Relaxed structures from a DFT study of SiH2I adsorbed on Si-terminated CoSi2(111) precovered with 6.3 I per nm²

They can include metastable forms and reference structures, such as a clean host or a free molecule. Learned potentials proposed many of the starting structures, and made any amorphous part.

A slab (Co36H2I8Si73), relaxed in rev-vdW-DF2 with the first 54 atoms held:
119
Lattice="11.3475 0 0 -5.6737 9.8272 0 0 0 27.5" pbc="T T F"
Si 0 2.184 6
Si 3.783 2.184 6
Si 7.565 2.184 6
Si -1.891 5.46 6
Si 1.891 5.46 6
Si 5.674 5.46 6
Si -3.782 8.735 6
Si 0 8.735 6
Si 3.783 8.735 6
Co 1.891 1.092 6.772
Co 5.674 1.092 6.772
Co 9.456 1.092 6.772
Co 0 4.368 6.772
Co 3.783 4.368 6.772
Co 7.565 4.368 6.772
Co -1.891 7.643 6.772
Co 1.891 7.643 6.772
Co 5.674 7.643 6.772
Si 0 0 7.544
Si 3.783 0 7.544
Si 7.565 0 7.544
Si -1.891 3.276 7.544
Si 1.891 3.276 7.544
Si 5.674 3.276 7.544
Si -3.783 6.552 7.544
Si 0 6.552 7.544
Si 3.783 6.552 7.544
Si 1.891 1.092 9.088
Si 5.674 1.092 9.088
Si 9.456 1.092 9.088
Si 0 4.368 9.088
Si 3.783 4.368 9.088
Si 7.565 4.368 9.088
Si -1.891 7.643 9.088
Si 1.891 7.643 9.088
Si 5.674 7.643 9.088
Co 0 0 9.861
Co 3.783 0 9.861
Co 7.565 0 9.861
Co -1.891 3.276 9.861
Co 1.891 3.276 9.861
Co 5.674 3.276 9.861
Co -3.783 6.552 9.861
Co 0 6.552 9.861
Co 3.783 6.552 9.861
Si 0 2.184 10.633
Si 3.783 2.184 10.633
Si 7.565 2.184 10.633
Si -1.891 5.46 10.633
Si 1.891 5.46 10.633
Si 5.674 5.46 10.633
Si -3.782 8.735 10.633
Si 0 8.735 10.633
Si 3.783 8.735 10.633
Si 3.765 0.008 12.171
Si 11.337 0.012 12.174
Si 1.877 3.281 12.169
Si 5.656 3.28 12.169
Si 9.446 3.279 12.167
Si -3.785 6.56 12.174
Si -0.003 6.569 12.162
Si 3.756 6.561 12.169
Si 1.88 9.817 12.164
Co 7.553 2.168 12.93
Co 5.651 5.471 12.939
Co -0.017 2.2 12.981
Co 3.767 2.193 12.967
Co -1.872 5.466 12.956
Co 1.867 5.462 12.982
Co -3.794 8.741 12.976
Co -0.014 8.743 12.972
Co 3.772 8.741 12.977
Si 7.558 4.37 13.629
Si 1.873 1.101 13.713
Si 5.655 1.1 13.705
Si 9.439 1.1 13.709
Si -0.009 4.37 13.734
Si 3.768 4.379 13.702
Si -1.904 7.646 13.711
Si 5.661 7.646 13.707
Si 1.874 7.653 13.71
Si 3.77 2.214 15.231
Si 7.547 2.184 15.184
Si -1.869 5.449 15.226
Si 1.858 5.472 15.242
Si 5.673 5.461 15.196
Si -3.787 8.716 15.24
Si -0.016 8.741 15.234
Si 3.778 8.736 15.235
Si -0.067 2.217 15.254
Co 7.562 4.364 15.917
Co 1.827 1.137 16.061
Co 5.618 1.134 16.073
Co 9.391 1.128 16.086
Co 3.742 4.401 16.068
Co 5.655 7.64 16.084
Co -1.925 7.662 16.076
Co 1.84 7.67 16.079
Co -0.038 4.364 16.305
Si 3.747 0.03 16.523
Si 7.519 0.025 16.529
Si 11.316 -0.001 16.517
Si 1.856 3.307 16.545
Si 3.763 6.571 16.531
Si 5.723 3.335 16.57
Si -0.024 6.546 16.611
Si 7.57 6.468 16.57
Si 9.34 3.329 16.669
I 10.074 0.684 18.644
Si -0.017 4.142 18.584
I 2.461 0.787 18.665
I 6.352 0.928 18.669
I 4.277 4.04 18.693
I 6.305 7.189 18.704
I 2.459 7.285 18.668
I -1.312 7.463 18.67
H 0.568 2.899 19.173
H 0.571 5.237 19.402
I -2.31 4 19.83

A slab (Co36H2I8Si73), relaxed in rev-vdW-DF2 with the first 54 atoms held:
119
Lattice="11.3475 0 0 -5.6737 9.8272 0 0 0 27.5" pbc="T T F"
Si 0 2.184 6
Si 3.783 2.184 6
Si 7.565 2.184 6
Si -1.891 5.46 6
Si 1.891 5.46 6
Si 5.674 5.46 6
Si -3.782 8.735 6
Si 0 8.735 6
Si 3.783 8.735 6
Co 1.891 1.092 6.772
Co 5.674 1.092 6.772
Co 9.456 1.092 6.772
Co 0 4.368 6.772
Co 3.783 4.368 6.772
Co 7.565 4.368 6.772
Co -1.891 7.643 6.772
Co 1.891 7.643 6.772
Co 5.674 7.643 6.772
Si 0 0 7.544
Si 3.783 0 7.544
Si 7.565 0 7.544
Si -1.891 3.276 7.544
Si 1.891 3.276 7.544
Si 5.674 3.276 7.544
Si -3.783 6.552 7.544
Si 0 6.552 7.544
Si 3.783 6.552 7.544
Si 1.891 1.092 9.088
Si 5.674 1.092 9.088
Si 9.456 1.092 9.088
Si 0 4.368 9.088
Si 3.783 4.368 9.088
Si 7.565 4.368 9.088
Si -1.891 7.643 9.088
Si 1.891 7.643 9.088
Si 5.674 7.643 9.088
Co 0 0 9.861
Co 3.783 0 9.861
Co 7.565 0 9.861
Co -1.891 3.276 9.861
Co 1.891 3.276 9.861
Co 5.674 3.276 9.861
Co -3.783 6.552 9.861
Co 0 6.552 9.861
Co 3.783 6.552 9.861
Si 0 2.184 10.633
Si 3.783 2.184 10.633
Si 7.565 2.184 10.633
Si -1.891 5.46 10.633
Si 1.891 5.46 10.633
Si 5.674 5.46 10.633
Si -3.782 8.735 10.633
Si 0 8.735 10.633
Si 3.783 8.735 10.633
Si 3.784 0.009 12.175
Si 7.569 0.01 12.174
Si 1.894 3.281 12.179
Si 5.667 3.279 12.181
Si 9.451 3.265 12.172
Si 0.002 6.56 12.17
Si 3.79 6.56 12.174
Si 7.552 6.556 12.17
Si 5.656 9.819 12.165
Co 0.002 2.165 12.941
Co -1.9 5.451 12.926
Co 1.904 5.474 12.948
Co -3.801 8.752 12.944
Co 3.776 2.187 12.979
Co 7.562 2.188 12.976
Co 5.672 5.463 12.98
Co 0.016 8.748 12.955
Co 3.776 8.735 12.984
Si 0.001 4.37 13.646
Si -1.896 7.647 13.629
Si 1.888 1.095 13.726
Si 5.667 1.095 13.727
Si 9.452 1.096 13.713
Si 3.773 4.375 13.729
Si 7.564 4.373 13.719
Si 1.881 7.645 13.729
Si 5.672 7.65 13.72
Si 0.005 2.181 15.203
Si 7.572 2.198 15.245
Si -1.878 5.475 15.202
Si 1.838 5.497 15.234
Si 5.693 5.467 15.248
Si -3.783 8.746 15.207
Si -0.002 8.7 15.239
Si 3.777 8.735 15.248
Si 3.743 2.188 15.257
Co -0.015 4.376 15.938
Co -1.908 7.654 15.906
Co 1.858 1.108 16.123
Co 5.625 1.121 16.072
Co 9.423 1.114 16.084
Co 3.727 4.399 16.076
Co 7.534 4.386 16.087
Co 1.834 7.66 16.109
Co 5.663 7.666 16.097
Si 7.534 0.015 16.534
Si 5.639 3.295 16.547
Si 3.764 6.569 16.513
Si 11.329 0.015 16.553
Si -1.836 3.323 16.564
Si 1.783 3.335 16.588
Si -3.712 6.591 16.568
Si -1.9 9.752 16.579
Si -0.134 6.508 16.817
I 6.242 0.71 18.669
I 2.479 0.759 18.714
I 10.11 0.893 18.678
I 4.305 4.021 18.686
I 8.181 4.075 18.657
I 2.577 7.305 18.661
I 6.311 7.328 18.688
Si -0.66 6.656 19.156
H -2.121 6.743 19.437
H -0.059 7.847 19.826
I 0.173 4.72 20.535

A slab (Co36H2I8Si73), relaxed in rev-vdW-DF2 with the first 54 atoms held:
119
Lattice="11.3475 0 0 -5.6737 9.8272 0 0 0 27.5" pbc="T T F"
Si 0 2.184 6
Si 3.783 2.184 6
Si 7.565 2.184 6
Si -1.891 5.46 6
Si 1.891 5.46 6
Si 5.674 5.46 6
Si -3.782 8.735 6
Si 0 8.735 6
Si 3.783 8.735 6
Co 1.891 1.092 6.772
Co 5.674 1.092 6.772
Co 9.456 1.092 6.772
Co 0 4.368 6.772
Co 3.783 4.368 6.772
Co 7.565 4.368 6.772
Co -1.891 7.643 6.772
Co 1.891 7.643 6.772
Co 5.674 7.643 6.772
Si 0 0 7.544
Si 3.783 0 7.544
Si 7.565 0 7.544
Si -1.891 3.276 7.544
Si 1.891 3.276 7.544
Si 5.674 3.276 7.544
Si -3.783 6.552 7.544
Si 0 6.552 7.544
Si 3.783 6.552 7.544
Si 1.891 1.092 9.088
Si 5.674 1.092 9.088
Si 9.456 1.092 9.088
Si 0 4.368 9.088
Si 3.783 4.368 9.088
Si 7.565 4.368 9.088
Si -1.891 7.643 9.088
Si 1.891 7.643 9.088
Si 5.674 7.643 9.088
Co 0 0 9.861
Co 3.783 0 9.861
Co 7.565 0 9.861
Co -1.891 3.276 9.861
Co 1.891 3.276 9.861
Co 5.674 3.276 9.861
Co -3.783 6.552 9.861
Co 0 6.552 9.861
Co 3.783 6.552 9.861
Si 0 2.184 10.633
Si 3.783 2.184 10.633
Si 7.565 2.184 10.633
Si -1.891 5.46 10.633
Si 1.891 5.46 10.633
Si 5.674 5.46 10.633
Si -3.782 8.735 10.633
Si 0 8.735 10.633
Si 3.783 8.735 10.633
Si 7.557 0.004 12.171
Si 11.338 0.003 12.171
Si 1.876 3.273 12.167
Si 5.67 3.268 12.17
Si 9.449 3.275 12.172
Si -3.773 6.562 12.168
Si -0.019 6.568 12.167
Si 3.777 6.561 12.171
Si -1.9 9.819 12.166
Co 3.768 2.169 12.945
Co 1.867 5.473 12.931
Co 5.686 5.465 12.933
Co -0.007 2.184 12.973
Co 7.558 2.184 12.981
Co -1.887 5.463 12.983
Co -3.789 8.74 12.98
Co -0.009 8.741 12.985
Co 3.771 8.737 12.978
Si 3.775 4.375 13.627
Si 1.879 1.096 13.721
Si 5.662 1.1 13.716
Si 9.449 1.096 13.723
Si -0.002 4.369 13.716
Si 7.562 4.371 13.704
Si -1.898 7.649 13.719
Si 5.665 7.647 13.701
Si 1.877 7.651 13.714
Si 0.004 2.219 15.24
Si 3.76 2.203 15.198
Si 7.538 2.221 15.246
Si -1.881 5.473 15.246
Si 1.865 5.484 15.185
Si 5.664 5.477 15.186
Si 3.755 8.722 15.245
Si -3.802 8.766 15.24
Si -0.016 8.759 15.25
Co 3.759 4.383 15.919
Co 1.864 1.09 16.119
Co 5.637 1.111 16.085
Co 9.444 1.083 16.077
Co 7.562 4.351 16.07
Co -1.91 7.632 16.091
Co 1.868 7.608 16.1
Co 5.652 7.612 16.071
Co 0.025 4.36 16.154
Si 7.535 0.016 16.532
Si 7.545 6.547 16.515
Si 5.643 9.812 16.547
Si 3.763 0.011 16.551
Si -1.873 3.296 16.571
Si 1.953 3.329 16.596
Si 5.596 3.349 16.559
Si -0.025 6.543 16.616
Si 3.757 6.457 16.569
Si 0.227 4.763 18.345
H -0.051 6.397 18.316
I 1.798 1.737 18.682
I 9.383 1.806 18.694
I 5.531 1.918 18.706
I 7.533 5.091 18.669
I 5.538 8.243 18.69
I -1.979 8.378 18.714
I 1.834 8.469 18.675
H -0.809 4.478 19.376
I 2.191 5.151 19.936

A slab (Co36H2I8Si73), relaxed in rev-vdW-DF2 with the first 54 atoms held:
119
Lattice="11.3475 0 0 -5.6737 9.8272 0 0 0 27.5" pbc="T T F"
Si 0 2.184 6
Si 3.783 2.184 6
Si 7.565 2.184 6
Si -1.891 5.46 6
Si 1.891 5.46 6
Si 5.674 5.46 6
Si -3.782 8.735 6
Si 0 8.735 6
Si 3.783 8.735 6
Co 1.891 1.092 6.772
Co 5.674 1.092 6.772
Co 9.456 1.092 6.772
Co 0 4.368 6.772
Co 3.783 4.368 6.772
Co 7.565 4.368 6.772
Co -1.891 7.643 6.772
Co 1.891 7.643 6.772
Co 5.674 7.643 6.772
Si 0 0 7.544
Si 3.783 0 7.544
Si 7.565 0 7.544
Si -1.891 3.276 7.544
Si 1.891 3.276 7.544
Si 5.674 3.276 7.544
Si -3.783 6.552 7.544
Si 0 6.552 7.544
Si 3.783 6.552 7.544
Si 1.891 1.092 9.088
Si 5.674 1.092 9.088
Si 9.456 1.092 9.088
Si 0 4.368 9.088
Si 3.783 4.368 9.088
Si 7.565 4.368 9.088
Si -1.891 7.643 9.088
Si 1.891 7.643 9.088
Si 5.674 7.643 9.088
Co 0 0 9.861
Co 3.783 0 9.861
Co 7.565 0 9.861
Co -1.891 3.276 9.861
Co 1.891 3.276 9.861
Co 5.674 3.276 9.861
Co -3.783 6.552 9.861
Co 0 6.552 9.861
Co 3.783 6.552 9.861
Si 0 2.184 10.633
Si 3.783 2.184 10.633
Si 7.565 2.184 10.633
Si -1.891 5.46 10.633
Si 1.891 5.46 10.633
Si 5.674 5.46 10.633
Si -3.782 8.735 10.633
Si 0 8.735 10.633
Si 3.783 8.735 10.633
Si 0 0.022 12.168
Si 3.759 0.009 12.167
Si 7.545 0.017 12.17
Si 1.883 3.268 12.164
Si 5.665 3.285 12.171
Si 9.435 3.287 12.168
Si -0.024 6.557 12.166
Si 3.776 6.557 12.172
Si 7.561 6.55 12.175
Co 1.872 5.448 12.93
Co -0.032 8.746 12.946
Co 3.782 8.759 12.932
Co -0.015 2.206 12.979
Co 3.774 2.189 12.972
Co 7.55 2.195 12.98
Co -1.892 5.458 12.997
Co 5.663 5.465 12.975
Co -3.794 8.74 12.973
Si 1.878 7.653 13.622
Si 1.876 1.1 13.702
Si 5.662 1.096 13.714
Si 9.439 1.107 13.702
Si -0.007 4.379 13.73
Si 3.767 4.377 13.698
Si 7.553 4.379 13.733
Si -1.909 7.646 13.722
Si 5.657 7.653 13.7
Si -0.031 2.214 15.238
Si 3.778 2.189 15.228
Si 7.56 2.182 15.249
Si 1.865 5.48 15.18
Si 5.63 5.48 15.241
Si -3.793 8.733 15.232
Si -0.023 8.734 15.202
Si 3.765 8.755 15.188
Si -1.855 5.462 15.273
Co 1.861 7.655 15.915
Co 1.842 1.123 16.069
Co 5.643 1.091 16.086
Co 9.409 1.136 16.073
Co 3.712 4.41 16.076
Co 7.524 4.395 16.09
Co -1.932 7.655 16.107
Co 5.61 7.681 16.073
Co 0.027 4.402 16.265
Si 3.757 0.011 16.538
Si 11.307 0.024 16.514
Si 1.868 3.287 16.505
Si 5.638 3.276 16.536
Si 7.514 6.569 16.547
Si -1.876 3.318 16.623
Si 0.06 6.6 16.649
Si 3.663 6.617 16.56
Si 1.886 9.761 16.559
I 4.342 3.942 18.648
Si 0.485 4.381 18.555
I 6.289 0.591 18.704
I 2.452 0.711 18.671
I 10.064 0.801 18.674
I 8.037 3.989 18.694
I -1.442 7.305 18.674
I 6.079 7.263 18.688
H 1.331 3.232 19.047
H -0.698 4.343 19.458
I 1.842 6.149 19.879

A slab (Co36H2I8Si73), relaxed in rev-vdW-DF2 with the first 54 atoms held:
119
Lattice="11.3475 0 0 -5.6737 9.8272 0 0 0 27.5" pbc="T T F"
Si 0 2.184 6
Si 3.783 2.184 6
Si 7.565 2.184 6
Si -1.891 5.46 6
Si 1.891 5.46 6
Si 5.674 5.46 6
Si -3.782 8.735 6
Si 0 8.735 6
Si 3.783 8.735 6
Co 1.891 1.092 6.772
Co 5.674 1.092 6.772
Co 9.456 1.092 6.772
Co 0 4.368 6.772
Co 3.783 4.368 6.772
Co 7.565 4.368 6.772
Co -1.891 7.643 6.772
Co 1.891 7.643 6.772
Co 5.674 7.643 6.772
Si 0 0 7.544
Si 3.783 0 7.544
Si 7.565 0 7.544
Si -1.891 3.276 7.544
Si 1.891 3.276 7.544
Si 5.674 3.276 7.544
Si -3.783 6.552 7.544
Si 0 6.552 7.544
Si 3.783 6.552 7.544
Si 1.891 1.092 9.088
Si 5.674 1.092 9.088
Si 9.456 1.092 9.088
Si 0 4.368 9.088
Si 3.783 4.368 9.088
Si 7.565 4.368 9.088
Si -1.891 7.643 9.088
Si 1.891 7.643 9.088
Si 5.674 7.643 9.088
Co 0 0 9.861
Co 3.783 0 9.861
Co 7.565 0 9.861
Co -1.891 3.276 9.861
Co 1.891 3.276 9.861
Co 5.674 3.276 9.861
Co -3.783 6.552 9.861
Co 0 6.552 9.861
Co 3.783 6.552 9.861
Si 0 2.184 10.633
Si 3.783 2.184 10.633
Si 7.565 2.184 10.633
Si -1.891 5.46 10.633
Si 1.891 5.46 10.633
Si 5.674 5.46 10.633
Si -3.782 8.735 10.633
Si 0 8.735 10.633
Si 3.783 8.735 10.633
Si 3.774 0.012 12.174
Si 11.329 0.014 12.172
Si 1.887 3.282 12.179
Si 5.659 3.28 12.181
Si 9.456 3.266 12.173
Si 0.019 6.557 12.168
Si 3.769 6.555 12.176
Si 7.554 6.558 12.171
Si 1.897 9.815 12.169
Co 7.558 2.166 12.935
Co -1.874 5.456 12.914
Co -3.809 8.751 12.944
Co -0.008 2.195 12.981
Co 3.774 2.189 12.982
Co 1.892 5.459 12.993
Co 5.66 5.471 12.962
Co 0.012 8.743 12.953
Co 3.779 8.733 12.986
Si 7.573 4.368 13.632
Si -1.899 7.648 13.613
Si 1.875 1.102 13.728
Si 5.665 1.09 13.711
Si 9.448 1.094 13.716
Si -0.003 4.38 13.731
Si 3.775 4.375 13.743
Si 1.881 7.643 13.733
Si 5.665 7.649 13.727
Si 7.556 2.182 15.196
Si -1.861 5.488 15.187
Si 5.685 5.476 15.229
Si -3.816 8.738 15.21
Si -0.012 8.707 15.231
Si -0.043 2.221 15.256
Si 3.788 2.185 15.254
Si 1.85 5.483 15.276
Si 3.781 8.729 15.253
Co 7.562 4.38 15.917
Co -1.947 7.671 15.886
Co 1.836 1.122 16.088
Co 5.633 1.114 16.07
Co 9.401 1.117 16.09
Co -0.055 4.419 16.121
Co 3.767 4.384 16.109
Co 1.841 7.661 16.107
Co 5.659 7.661 16.123
Si 7.523 0.012 16.534
Si 1.861 3.303 16.547
Si -1.92 9.778 16.53
Si 11.313 0.021 16.562
Si 5.743 3.311 16.572
Si 9.353 3.345 16.574
Si -3.711 6.508 16.593
Si 3.768 6.564 16.554
Si -0.139 6.648 16.774
I 6.223 0.677 18.683
I 2.463 0.758 18.657
I 9.98 0.822 18.697
I 0.588 3.996 18.705
I 4.464 4.022 18.702
I 2.519 7.276 18.675
I 6.324 7.285 18.696
H -2.163 5.723 18.9
Si -1.205 6.877 18.894
H -1.945 8.15 19.062
I -0.191 6.774 21.239

A slab (Co36I7Si72), relaxed in rev-vdW-DF2 with the first 54 atoms held:
115
Lattice="11.3475 0 0 -5.6737 9.8272 0 0 0 27.5" pbc="T T F"
Si 0 2.184 6
Si 3.783 2.184 6
Si 7.565 2.184 6
Si -1.891 5.46 6
Si 1.891 5.46 6
Si 5.674 5.46 6
Si -3.782 8.735 6
Si 0 8.735 6
Si 3.783 8.735 6
Co 1.891 1.092 6.772
Co 5.674 1.092 6.772
Co 9.456 1.092 6.772
Co 0 4.368 6.772
Co 3.783 4.368 6.772
Co 7.565 4.368 6.772
Co -1.891 7.643 6.772
Co 1.891 7.643 6.772
Co 5.674 7.643 6.772
Si 0 0 7.544
Si 3.783 0 7.544
Si 7.565 0 7.544
Si -1.891 3.276 7.544
Si 1.891 3.276 7.544
Si 5.674 3.276 7.544
Si -3.783 6.552 7.544
Si 0 6.552 7.544
Si 3.783 6.552 7.544
Si 1.891 1.092 9.088
Si 5.674 1.092 9.088
Si 9.456 1.092 9.088
Si 0 4.368 9.088
Si 3.783 4.368 9.088
Si 7.565 4.368 9.088
Si -1.891 7.643 9.088
Si 1.891 7.643 9.088
Si 5.674 7.643 9.088
Co 0 0 9.861
Co 3.783 0 9.861
Co 7.565 0 9.861
Co -1.891 3.276 9.861
Co 1.891 3.276 9.861
Co 5.674 3.276 9.861
Co -3.783 6.552 9.861
Co 0 6.552 9.861
Co 3.783 6.552 9.861
Si 0 2.184 10.633
Si 3.783 2.184 10.633
Si 7.565 2.184 10.633
Si -1.891 5.46 10.633
Si 1.891 5.46 10.633
Si 5.674 5.46 10.633
Si -3.782 8.735 10.633
Si 0 8.735 10.633
Si 3.783 8.735 10.633
Si 3.769 0.005 12.177
Si 1.888 3.274 12.177
Si 5.658 3.28 12.177
Si 9.446 3.276 12.173
Si 0.005 6.567 12.17
Si 3.781 6.567 12.166
Si 7.548 6.565 12.17
Si 1.879 9.815 12.173
Si 5.67 9.812 12.173
Co -0.008 2.168 12.936
Co 7.552 2.171 12.939
Co -1.895 5.48 12.917
Co 1.904 5.47 12.942
Co 3.771 2.189 12.982
Co 5.657 5.474 12.958
Co -3.788 8.732 12.994
Co -0.014 8.738 12.988
Co 3.778 8.734 12.986
Si -0.003 4.368 13.64
Si 1.879 1.094 13.726
Si 5.659 1.098 13.723
Si 9.444 1.095 13.7
Si 3.779 4.374 13.722
Si 7.56 4.372 13.653
Si -1.901 7.645 13.73
Si 1.879 7.647 13.717
Si 5.665 7.647 13.741
Si -0.045 2.195 15.202
Si 7.561 2.195 15.205
Si -1.898 5.473 15.17
Si 1.894 5.46 15.202
Si 5.674 5.464 15.223
Si 3.757 2.212 15.258
Si -3.785 8.708 15.268
Si -0.021 8.716 15.261
Si 3.775 8.733 15.253
Co -0.017 4.365 15.943
Co 7.566 4.37 15.96
Co 1.832 1.119 16.085
Co 5.621 1.125 16.079
Co 9.403 1.119 16.064
Co 3.755 4.394 16.107
Co -1.925 7.638 16.129
Co 1.84 7.655 16.09
Co 5.643 7.661 16.145
Si 7.532 0.018 16.523
Si 11.303 0.033 16.549
Si 3.75 0.006 16.555
Si 1.794 3.333 16.568
Si 5.729 3.321 16.592
Si -1.914 3.371 16.596
Si -0.016 6.466 16.578
Si 7.558 6.465 16.623
Si 3.753 6.563 16.558
I 2.469 0.777 18.695
I 6.306 0.809 18.673
I 10.063 1.075 18.684
I 4.335 4.037 18.71
I -1.368 7.057 18.724
I 2.416 7.26 18.688
I 6.23 7.298 18.733
